Relaxed structures from a DFT study of CH on S's site in free-standing monolayer 2H-WS2

They can include metastable forms and reference structures, such as a clean host or a free molecule. Learned potentials proposed many of the starting structures, and made any amorphous part.

A slab (CHS71W36, charge -2, net moment 1 μB), relaxed in r2SCAN+rVV10:
109
Lattice="19.0199 0 0 -9.5099 16.4717 0 0 0 19" pbc="T T F"
S 0 1.829 7.57
S 3.185 1.823 7.677
S 6.343 1.829 7.725
S 9.511 1.83 7.739
S 12.676 1.83 7.725
S 15.835 1.822 7.677
S -1.587 4.591 7.676
S 1.586 4.591 7.678
S 4.759 4.576 7.719
S 7.926 4.575 7.74
S 11.094 4.574 7.74
S 14.263 4.576 7.721
S -3.172 7.322 7.726
S 0.001 7.334 7.711
S 3.172 7.323 7.725
S 6.34 7.32 7.74
S 9.511 7.32 7.745
S 12.679 7.321 7.739
S -4.755 10.064 7.739
S -1.586 10.069 7.734
S 1.585 10.068 7.734
S 4.756 10.065 7.739
S 7.924 10.065 7.74
S 11.095 10.063 7.739
S -6.338 12.808 7.725
S -3.168 12.807 7.733
S 0.001 12.81 7.737
S 3.167 12.809 7.734
S 6.338 12.807 7.725
S 9.51 12.807 7.72
S -7.912 15.545 7.676
S -4.742 15.549 7.709
S 4.743 15.548 7.712
S 7.911 15.547 7.677
S -1.582 15.555 7.734
S 1.581 15.554 7.734
W 3.166 0 9.245
W 15.853 0.002 9.246
W 0 0.052 9.197
W -1.539 2.718 9.198
W 1.539 2.717 9.197
W -0.002 5.485 9.246
W 6.335 -0.001 9.284
W 9.51 -0.001 9.296
W 12.684 0 9.285
W 4.739 2.74 9.267
W 7.92 2.741 9.296
W 11.101 2.742 9.296
W 14.282 2.738 9.268
W -3.156 5.478 9.268
W 3.159 5.478 9.268
W 6.333 5.485 9.293
W 9.51 5.488 9.302
W 12.686 5.487 9.293
W -4.751 8.231 9.296
W -1.582 8.231 9.284
W 1.584 8.23 9.285
W 4.749 8.232 9.296
W 7.924 8.236 9.302
W 11.096 8.236 9.302
W -6.341 10.986 9.295
W -3.17 10.98 9.296
W 0 10.979 9.295
W 3.17 10.98 9.296
W 6.34 10.987 9.296
W 9.511 10.987 9.293
W -7.929 13.743 9.267
W -4.757 13.731 9.284
W -1.586 13.725 9.295
W 1.586 13.726 9.296
W 4.758 13.728 9.285
W 7.928 13.742 9.268
C 0.001 1.829 10.341
S 3.101 1.832 10.797
S 6.316 1.828 10.842
S 12.704 1.83 10.844
S 15.919 1.831 10.799
S -1.553 4.514 10.799
S 1.552 4.513 10.798
S 4.733 4.561 10.836
S 14.289 4.561 10.835
S -3.158 7.298 10.843
S 0.001 7.296 10.832
S 3.158 7.299 10.844
S -6.352 12.832 10.842
S 6.352 12.83 10.844
S 9.511 12.837 10.835
S -7.962 15.613 10.798
S -4.775 15.568 10.832
S 4.776 15.567 10.832
S 7.961 15.615 10.798
S 9.511 1.829 10.855
S 7.917 4.571 10.856
S 11.102 4.571 10.856
S 6.333 7.314 10.856
S 9.511 7.32 10.861
S 12.686 7.316 10.857
S -4.754 10.065 10.855
S -1.585 10.058 10.852
S 1.584 10.056 10.852
S 4.756 10.065 10.855
S 7.925 10.074 10.856
S 11.094 10.073 10.856
S -3.177 12.814 10.851
S 0.001 12.81 10.855
S 3.176 12.816 10.852
S -1.593 15.559 10.851
S 1.592 15.558 10.852
H 0.001 1.829 11.43

A slab (CHS71W36, net moment 1 μB), relaxed in rev-vdW-DF2:
109
Lattice="19.0394 0 0 -9.5197 16.4886 0 0 0 19" pbc="T T F"
S -0.003 1.83 7.555
S 3.189 1.831 7.65
S -1.591 4.604 7.645
S 1.593 4.595 7.649
S -7.914 15.558 7.646
S 6.354 1.832 7.696
S 9.518 1.832 7.71
S 12.689 1.833 7.699
S 15.857 1.824 7.661
S 4.764 4.582 7.694
S 7.934 4.582 7.711
S 11.105 4.579 7.711
S 14.272 4.581 7.69
S -3.175 7.332 7.696
S 0 7.342 7.682
S 3.177 7.335 7.696
S 6.349 7.329 7.711
S 9.517 7.327 7.714
S 12.691 7.331 7.708
S -4.761 10.076 7.706
S -1.586 10.084 7.701
S 1.59 10.08 7.704
S 4.759 10.076 7.71
S 7.931 10.076 7.711
S 11.108 10.073 7.708
S -6.344 12.822 7.696
S -3.167 12.822 7.702
S 0 12.825 7.707
S 3.171 12.825 7.707
S 6.346 12.821 7.7
S 9.517 12.818 7.691
S -4.748 15.566 7.683
S -1.582 15.574 7.705
S 1.586 15.571 7.707
S 4.744 15.563 7.684
S 7.922 15.568 7.662
W 0.019 0.046 9.194
W 3.166 0.002 9.233
W -1.538 2.742 9.193
W 1.544 2.724 9.186
W -0.002 5.489 9.232
W 6.337 16.483 9.243
W 6.343 0.001 9.272
W 9.521 0 9.284
W 12.698 0.002 9.275
W 4.748 2.74 9.256
W 7.929 2.747 9.284
W 11.108 2.744 9.284
W 14.295 2.746 9.258
W -3.166 5.483 9.253
W 3.16 5.49 9.256
W 6.342 5.494 9.281
W 9.521 5.494 9.289
W 12.698 5.497 9.279
W -4.756 8.242 9.28
W -1.584 8.246 9.269
W 1.586 8.241 9.271
W 4.757 8.241 9.284
W 7.932 8.246 9.289
W 11.105 8.244 9.287
W -6.347 10.997 9.28
W -3.174 10.992 9.28
W 0.001 10.991 9.281
W 3.174 10.994 9.284
W 6.344 10.996 9.284
W 9.523 10.996 9.28
W -4.757 13.742 9.27
W -1.587 13.742 9.282
W 1.585 13.74 9.284
W 4.764 13.744 9.275
W -7.941 13.754 9.254
W 7.939 13.755 9.259
C -0.014 1.823 10.347
S 3.106 1.835 10.801
S 6.326 1.831 10.849
S 12.715 1.835 10.849
S 15.935 1.836 10.802
S -1.558 4.533 10.809
S 1.556 4.521 10.801
S 4.738 4.568 10.838
S 14.297 4.571 10.84
S -3.161 7.31 10.842
S -0.002 7.304 10.832
S 3.162 7.312 10.848
S -6.357 12.844 10.843
S 6.36 12.842 10.849
S 9.52 12.844 10.841
S -7.96 15.621 10.809
S -4.782 15.583 10.834
S 4.773 15.58 10.845
S 7.97 15.63 10.803
S 9.518 1.831 10.86
S 7.926 4.579 10.861
S 11.115 4.577 10.859
S 6.342 7.324 10.861
S 9.519 7.328 10.864
S 12.699 7.327 10.858
S -4.76 10.076 10.856
S -1.586 10.072 10.854
S 1.586 10.069 10.855
S 4.758 10.076 10.86
S 7.934 10.085 10.859
S 11.108 10.082 10.859
S -3.177 12.827 10.854
S -0.002 12.823 10.859
S 3.178 12.83 10.857
S -1.593 15.576 10.855
S 1.594 15.575 10.857
H -0.014 1.824 11.445

A slab (CHS161W81, net moment 1 μB), relaxed in r2SCAN+rVV10:
244
Lattice="28.5298 0 0 -14.2649 24.7075 0 0 0 19" pbc="T T F"
S -0.001 1.83 7.574
S 3.189 1.829 7.674
S 6.351 1.83 7.726
S 22.181 1.83 7.732
S 25.348 1.822 7.691
S -1.588 4.605 7.668
S 1.594 4.593 7.674
S 4.762 4.579 7.722
S 7.93 4.578 7.747
S 20.6 4.575 7.749
S 23.765 4.578 7.719
S -3.173 7.329 7.727
S 0.003 7.34 7.711
S 3.176 7.33 7.726
S 6.344 7.324 7.747
S 22.186 7.326 7.744
S -4.757 10.071 7.749
S -1.585 10.078 7.739
S 1.589 10.076 7.742
S -9.507 18.298 7.749
S 12.677 18.298 7.749
S 15.852 18.296 7.744
S -11.089 21.04 7.727
S -7.915 21.041 7.739
S 7.916 21.04 7.748
S 11.09 21.04 7.732
S 14.262 21.038 7.719
S -12.656 23.775 7.668
S -9.492 23.785 7.711
S -6.329 23.791 7.742
S 6.33 23.788 7.748
S 9.486 23.779 7.717
S 12.667 23.786 7.691
S 9.514 1.831 7.753
S 12.681 1.831 7.764
S 15.848 1.83 7.764
S 19.014 1.829 7.754
S 11.097 4.576 7.762
S 14.264 4.576 7.766
S 17.432 4.576 7.762
S 9.512 7.322 7.762
S 12.68 7.321 7.768
S 15.849 7.321 7.767
S 19.017 7.321 7.759
S 4.758 10.069 7.753
S 7.927 10.068 7.762
S 11.096 10.066 7.768
S 14.264 10.066 7.769
S 17.434 10.066 7.766
S 20.603 10.067 7.759
S -6.341 12.813 7.759
S -3.17 12.816 7.756
S 0.001 12.817 7.755
S 3.172 12.816 7.758
S 6.341 12.812 7.764
S 9.51 12.81 7.766
S 12.679 12.81 7.767
S 15.85 12.81 7.766
S 19.019 12.811 7.763
S -7.924 15.555 7.759
S -4.754 15.557 7.76
S -1.584 15.559 7.761
S 1.586 15.559 7.763
S 4.755 15.556 7.764
S 7.924 15.555 7.764
S 11.094 15.554 7.762
S 14.264 15.554 7.759
S 17.435 15.555 7.759
S -6.336 18.3 7.756
S -3.167 18.301 7.761
S 0 18.302 7.764
S 3.169 18.301 7.764
S 6.337 18.298 7.761
S 9.506 18.297 7.754
S -4.749 21.045 7.755
S -1.583 21.047 7.763
S 1.584 21.046 7.764
S 4.749 21.044 7.759
S -3.165 23.792 7.758
S 0 23.792 7.764
S 3.165 23.792 7.761
W 0.029 0.042 9.2
W 3.167 0.008 9.244
W -1.534 2.75 9.2
W 1.537 2.718 9.195
W 0.005 5.484 9.243
W 6.337 0.002 9.289
W 9.509 0 9.314
W 12.679 0.001 9.325
W 15.849 0 9.326
W 19.02 0 9.317
W 22.192 0.002 9.296
W 4.745 2.738 9.269
W 7.918 2.745 9.306
W 11.092 2.745 9.323
W 14.265 2.745 9.328
W 17.437 2.746 9.323
W 20.608 2.742 9.308
W 23.792 2.742 9.273
W -3.164 5.477 9.267
W 3.158 5.486 9.269
W 6.335 5.488 9.301
W 9.507 5.488 9.32
W 12.679 5.49 9.329
W 15.85 5.49 9.328
W 19.023 5.489 9.319
W 22.197 5.491 9.299
W -4.751 8.233 9.303
W -1.581 8.238 9.287
W 1.585 8.233 9.289
W 4.751 8.23 9.306
W 7.922 8.235 9.32
W 11.093 8.235 9.329
W 14.265 8.235 9.331
W 17.436 8.236 9.327
W 20.607 8.233 9.317
W -6.338 10.981 9.319
W -3.169 10.979 9.311
W 0.001 10.98 9.308
W 3.169 10.981 9.314
W 6.338 10.979 9.323
W 9.509 10.98 9.329
W 12.679 10.981 9.331
W 15.85 10.981 9.33
W 19.021 10.981 9.326
W -7.925 13.727 9.324
W -4.754 13.726 9.322
W -1.584 13.727 9.32
W 1.585 13.726 9.322
W 4.755 13.725 9.325
W 7.925 13.726 9.328
W 11.094 13.727 9.328
W 14.266 13.728 9.327
W 17.435 13.728 9.326
W -9.509 16.474 9.319
W -6.34 16.473 9.322
W -3.17 16.472 9.324
W 0 16.471 9.326
W 3.17 16.472 9.327
W 6.339 16.471 9.326
W 9.511 16.473 9.323
W 12.68 16.475 9.319
W 15.849 16.475 9.317
W -11.096 19.222 9.303
W -7.926 19.219 9.311
W -4.754 19.217 9.32
W -1.585 19.218 9.326
W 1.585 19.217 9.327
W 4.755 19.217 9.325
W 7.925 19.217 9.317
W 11.093 19.222 9.308
W 14.268 19.223 9.299
W -12.689 21.974 9.267
W -9.506 21.965 9.288
W -6.341 21.964 9.308
W -3.171 21.963 9.322
W 0 21.963 9.327
W 3.17 21.963 9.325
W 6.338 21.961 9.314
W 9.513 21.963 9.296
W 12.685 21.979 9.273
W 11.08 24.699 9.256
C -0.008 1.826 10.337
S 3.102 1.835 10.8
S 25.431 1.834 10.796
S -1.552 4.53 10.802
S 1.555 4.515 10.8
S 4.73 4.561 10.84
S 23.797 4.565 10.842
S -3.155 7.299 10.846
S 0.001 7.294 10.835
S -11.106 21.071 10.846
S 14.267 21.072 10.842
S -12.703 23.844 10.803
S -9.532 23.806 10.835
S 9.522 23.8 10.847
S 12.719 23.852 10.796
S 6.314 1.829 10.853
S 9.497 1.83 10.877
S 12.676 1.831 10.888
S 15.853 1.83 10.888
S 19.03 1.83 10.88
S 22.216 1.833 10.855
S 7.91 4.571 10.872
S 11.089 4.574 10.887
S 14.264 4.575 10.891
S 17.441 4.575 10.886
S 20.62 4.572 10.87
S 3.156 7.299 10.853
S 6.329 7.31 10.872
S 9.503 7.317 10.886
S 12.678 7.32 10.892
S 15.853 7.32 10.891
S 19.027 7.318 10.884
S 22.201 7.314 10.87
S -4.749 10.057 10.874
S -1.581 10.054 10.866
S 1.582 10.052 10.867
S 4.748 10.055 10.877
S 7.92 10.062 10.887
S 11.093 10.065 10.892
S 14.265 10.066 10.893
S 17.438 10.066 10.89
S 20.611 10.062 10.883
S -6.338 12.809 10.884
S -3.168 12.805 10.88
S 0 12.804 10.879
S 3.168 12.806 10.884
S 6.338 12.808 10.888
S 9.509 12.811 10.891
S 12.68 12.814 10.891
S 15.851 12.814 10.89
S 19.021 12.812 10.888
S -7.926 15.56 10.884
S -4.756 15.556 10.885
S -1.585 15.554 10.886
S 1.585 15.554 10.888
S 4.755 15.555 10.889
S 7.927 15.559 10.888
S 11.098 15.562 10.886
S 14.266 15.564 10.884
S 17.434 15.564 10.883
S -9.515 18.312 10.874
S -6.344 18.307 10.88
S -3.172 18.303 10.886
S -0.001 18.301 10.889
S 3.171 18.302 10.889
S 6.343 18.304 10.886
S 9.515 18.31 10.88
S 12.684 18.316 10.87
S 15.85 18.315 10.87
S -1.588 21.049 10.888
S 1.586 21.048 10.889
S 4.759 21.049 10.885
S -7.933 21.056 10.866
S -4.762 21.051 10.879
S 7.933 21.054 10.871
S 11.11 21.068 10.855
S -6.353 23.797 10.867
S -3.176 23.794 10.884
S -0.001 23.793 10.889
S 3.174 23.794 10.886
S 6.35 23.796 10.871
H -0.043 1.805 11.426

A slab (CHS71W36, charge -1), relaxed in rev-vdW-DF2:
109
Lattice="19.0394 0 0 -9.5197 16.4886 0 0 0 19" pbc="T T F"
S 0.002 1.832 7.555
S 3.19 1.825 7.657
S 6.351 1.831 7.704
S 9.52 1.832 7.716
S 12.689 1.831 7.703
S 15.851 1.826 7.656
S -1.588 4.598 7.656
S 1.588 4.598 7.658
S 4.763 4.582 7.698
S 7.934 4.58 7.717
S 11.105 4.58 7.717
S 14.276 4.582 7.697
S -3.175 7.333 7.703
S 0 7.344 7.689
S 3.175 7.333 7.704
S 6.347 7.329 7.717
S 9.519 7.328 7.722
S 12.692 7.33 7.717
S -4.76 10.077 7.716
S -1.587 10.081 7.711
S 1.587 10.081 7.711
S 4.76 10.076 7.716
S 7.932 10.076 7.717
S 11.107 10.076 7.717
S -6.343 12.821 7.704
S -3.17 12.822 7.712
S 0 12.825 7.715
S 3.169 12.822 7.711
S 6.344 12.821 7.703
S 9.52 12.821 7.698
S -7.919 15.562 7.659
S -4.746 15.565 7.69
S -1.583 15.571 7.712
S 1.582 15.571 7.711
S 4.746 15.564 7.688
S 7.919 15.562 7.657
W 3.172 0.001 9.241
W 15.868 0.001 9.239
W 0 0.05 9.194
W -1.542 2.723 9.193
W 1.544 2.723 9.194
W -0.001 5.495 9.24
W 6.344 -0.001 9.278
W 9.52 -0.001 9.289
W 12.696 -0.001 9.277
W 4.746 2.743 9.262
W 7.929 2.745 9.289
W 11.111 2.745 9.288
W 14.294 2.743 9.26
W -3.162 5.486 9.26
W 3.162 5.486 9.261
W 6.341 5.493 9.286
W 9.52 5.494 9.294
W 12.698 5.493 9.285
W -4.755 8.242 9.288
W -1.584 8.242 9.277
W 1.584 8.242 9.278
W 4.755 8.242 9.289
W 7.931 8.245 9.294
W 11.108 8.245 9.294
W -6.346 10.998 9.289
W -3.172 10.993 9.29
W 0 10.992 9.289
W 3.173 10.993 9.289
W 6.346 10.997 9.289
W 9.519 10.999 9.286
W -4.76 13.744 9.278
W -1.587 13.741 9.289
W 1.587 13.741 9.288
W 4.761 13.744 9.277
W -7.936 13.755 9.262
W 7.936 13.755 9.261
C 0.001 1.832 10.347
S 3.107 1.834 10.808
S 15.933 1.835 10.806
S -1.556 4.522 10.807
S 1.554 4.522 10.807
S 4.738 4.568 10.844
S 14.301 4.568 10.843
S 0 7.307 10.841
S 9.519 12.85 10.844
S -7.968 15.63 10.807
S -4.779 15.584 10.842
S 4.779 15.583 10.84
S 7.968 15.63 10.806
S 6.324 1.832 10.852
S 9.52 1.831 10.864
S 12.716 1.832 10.851
S 7.926 4.577 10.865
S 11.114 4.577 10.864
S -3.162 7.308 10.851
S 3.161 7.309 10.852
S 6.34 7.324 10.865
S 9.52 7.328 10.869
S 12.699 7.324 10.864
S -4.759 10.076 10.864
S -1.586 10.069 10.861
S 1.586 10.07 10.861
S 4.759 10.077 10.864
S 7.933 10.084 10.865
S 11.106 10.084 10.865
S -6.358 12.844 10.852
S -3.178 12.828 10.861
S 0 12.824 10.864
S 3.179 12.829 10.86
S 6.357 12.844 10.851
S -1.593 15.575 10.861
S 1.593 15.575 10.86
H 0.001 1.833 11.445

A slab (CHS161W81, charge -1), relaxed in r2SCAN+rVV10:
244
Lattice="28.5298 0 0 -14.2649 24.7075 0 0 0 19" pbc="T T F"
S 0 1.83 7.569
S 3.187 1.823 7.676
S 6.347 1.829 7.732
S 22.183 1.829 7.732
S 25.343 1.823 7.676
S -1.587 4.594 7.676
S 1.587 4.594 7.676
S 4.76 4.578 7.723
S 23.77 4.578 7.723
S -3.172 7.327 7.731
S 0 7.34 7.715
S 3.172 7.327 7.732
S -1.586 10.076 7.749
S 1.586 10.076 7.749
S -11.09 21.042 7.732
S -7.917 21.041 7.749
S 7.917 21.041 7.749
S 11.09 21.042 7.732
S 14.265 21.042 7.723
S -12.665 23.781 7.676
S -9.493 23.783 7.715
S -6.331 23.789 7.749
S 6.331 23.789 7.749
S 9.494 23.783 7.715
S 12.665 23.781 7.676
S 9.513 1.829 7.759
S 12.681 1.83 7.77
S 15.849 1.83 7.77
S 19.017 1.829 7.759
S 7.928 4.575 7.752
S 11.096 4.575 7.769
S 14.265 4.575 7.774
S 17.434 4.575 7.768
S 20.602 4.575 7.752
S 6.341 7.323 7.752
S 9.511 7.321 7.768
S 12.68 7.321 7.775
S 15.85 7.321 7.775
S 19.019 7.321 7.767
S 22.189 7.324 7.752
S -4.756 10.069 7.759
S 4.756 10.069 7.759
S 7.925 10.067 7.769
S 11.095 10.066 7.775
S 14.265 10.066 7.777
S 17.435 10.066 7.775
S 20.605 10.067 7.768
S -6.34 12.813 7.77
S -3.17 12.816 7.766
S 0 12.818 7.763
S 3.17 12.816 7.766
S 6.34 12.813 7.77
S 9.51 12.811 7.774
S 12.68 12.811 7.775
S 15.85 12.811 7.775
S 19.02 12.812 7.774
S -7.924 15.556 7.77
S -4.754 15.557 7.771
S -1.585 15.559 7.771
S 1.585 15.559 7.771
S 4.754 15.557 7.771
S 7.924 15.556 7.77
S 11.094 15.556 7.768
S 14.265 15.556 7.767
S 17.436 15.556 7.769
S -9.507 18.3 7.759
S -6.336 18.299 7.766
S -3.168 18.301 7.771
S 0 18.302 7.773
S 3.168 18.301 7.771
S 6.336 18.299 7.766
S 9.507 18.3 7.759
S 12.678 18.299 7.752
S 15.852 18.299 7.752
S -4.75 21.044 7.764
S -1.583 21.046 7.771
S 1.583 21.046 7.771
S 4.75 21.044 7.764
S -3.166 23.791 7.766
S 0 23.791 7.771
S 3.166 23.791 7.766
W 3.167 0.002 9.248
W 25.363 0.002 9.248
W 0 0.052 9.197
W -1.54 2.719 9.197
W 1.54 2.719 9.197
W 0 5.487 9.248
W 6.335 -0.001 9.295
W 9.507 -0.001 9.321
W 12.679 -0.001 9.332
W 15.851 -0.001 9.332
W 19.022 -0.001 9.321
W 22.195 -0.001 9.294
W 4.738 2.74 9.272
W 7.917 2.742 9.311
W 11.091 2.744 9.329
W 14.265 2.744 9.334
W 17.438 2.744 9.329
W 20.613 2.742 9.311
W 23.792 2.74 9.272
W -3.157 5.479 9.271
W 3.157 5.479 9.272
W 6.331 5.486 9.304
W 9.505 5.488 9.325
W 12.678 5.489 9.335
W 15.852 5.489 9.335
W 19.025 5.488 9.325
W 22.199 5.486 9.304
W -4.748 8.23 9.311
W -1.582 8.232 9.294
W 1.582 8.232 9.294
W 4.748 8.23 9.311
W 7.92 8.233 9.325
W 11.092 8.234 9.335
W 14.265 8.235 9.338
W 17.438 8.234 9.335
W 20.61 8.233 9.325
W -6.337 10.979 9.329
W -3.168 10.979 9.321
W 0 10.98 9.316
W 3.168 10.979 9.321
W 6.337 10.979 9.329
W 9.508 10.981 9.335
W 12.679 10.982 9.338
W 15.851 10.982 9.338
W 19.022 10.981 9.335
W -7.924 13.727 9.334
W -4.754 13.726 9.332
W -1.585 13.726 9.33
W 1.585 13.726 9.33
W 4.754 13.726 9.332
W 7.924 13.727 9.334
W 11.094 13.729 9.335
W 14.265 13.729 9.335
W 17.436 13.729 9.335
W -9.51 16.476 9.329
W -6.34 16.473 9.332
W -3.17 16.472 9.334
W 0 16.472 9.335
W 3.17 16.472 9.334
W 6.34 16.473 9.332
W 9.51 16.476 9.329
W 12.68 16.478 9.325
W 15.85 16.478 9.325
W -11.096 19.226 9.311
W -7.925 19.22 9.321
W -4.755 19.218 9.33
W -1.585 19.217 9.335
W 1.585 19.217 9.335
W 4.755 19.218 9.33
W 7.925 19.22 9.321
W 11.096 19.226 9.311
W 14.265 19.227 9.304
W -12.684 21.98 9.272
W -9.512 21.967 9.295
W -6.341 21.963 9.316
W -3.17 21.962 9.33
W 0 21.962 9.334
W 3.17 21.962 9.33
W 6.341 21.963 9.316
W 9.512 21.967 9.294
W 12.684 21.979 9.272
C 0 1.83 10.342
S 3.099 1.832 10.802
S 25.431 1.832 10.802
S -1.551 4.513 10.802
S 1.551 4.513 10.802
S 4.727 4.559 10.844
S 23.803 4.559 10.844
S 0 7.292 10.842
S 14.265 21.079 10.844
S -9.535 23.807 10.842
S 9.535 23.807 10.842
S -12.717 23.853 10.802
S 12.717 23.853 10.802
S 6.308 1.829 10.855
S 9.495 1.829 10.882
S 12.676 1.83 10.894
S 15.854 1.83 10.894
S 19.035 1.829 10.882
S 22.221 1.829 10.855
S 7.907 4.569 10.876
S 11.087 4.573 10.892
S 14.265 4.574 10.897
S 17.443 4.573 10.892
S 20.623 4.569 10.876
S -3.154 7.294 10.855
S 3.154 7.294 10.855
S 6.325 7.309 10.876
S 9.501 7.315 10.891
S 12.677 7.318 10.898
S 15.853 7.318 10.898
S 19.029 7.315 10.891
S 22.204 7.309 10.875
S -4.747 10.054 10.882
S -1.581 10.05 10.873
S 1.581 10.05 10.873
S 4.747 10.054 10.882
S 7.918 10.06 10.892
S 11.091 10.065 10.898
S 14.265 10.066 10.901
S 17.438 10.065 10.898
S 20.612 10.06 10.892
S -6.337 12.808 10.894
S -3.168 12.805 10.89
S 0 12.803 10.888
S 3.168 12.805 10.89
S 6.337 12.808 10.894
S 9.508 12.812 10.897
S 12.679 12.815 10.898
S 15.85 12.815 10.898
S 19.022 12.812 10.897
S -7.927 15.561 10.894
S -4.756 15.556 10.895
S -1.585 15.554 10.896
S 1.585 15.554 10.896
S 4.756 15.556 10.895
S 7.927 15.561 10.894
S 11.097 15.565 10.892
S 14.265 15.567 10.891
S 17.433 15.565 10.892
S -9.516 18.315 10.882
S -6.345 18.307 10.89
S -3.172 18.303 10.896
S 0 18.302 10.898
S 3.172 18.303 10.896
S 6.345 18.307 10.89
S 9.516 18.315 10.882
S 12.683 18.321 10.876
S 15.847 18.321 10.876
S -1.587 21.049 10.896
S 1.587 21.049 10.896
S -11.11 21.075 10.855
S -7.937 21.058 10.873
S -4.762 21.051 10.888
S 4.762 21.051 10.888
S 7.937 21.058 10.873
S 11.11 21.075 10.855
S -6.355 23.797 10.873
S -3.177 23.794 10.89
S 0 23.793 10.895
S 3.177 23.794 10.89
S 6.355 23.797 10.873
H 0.001 1.83 11.431
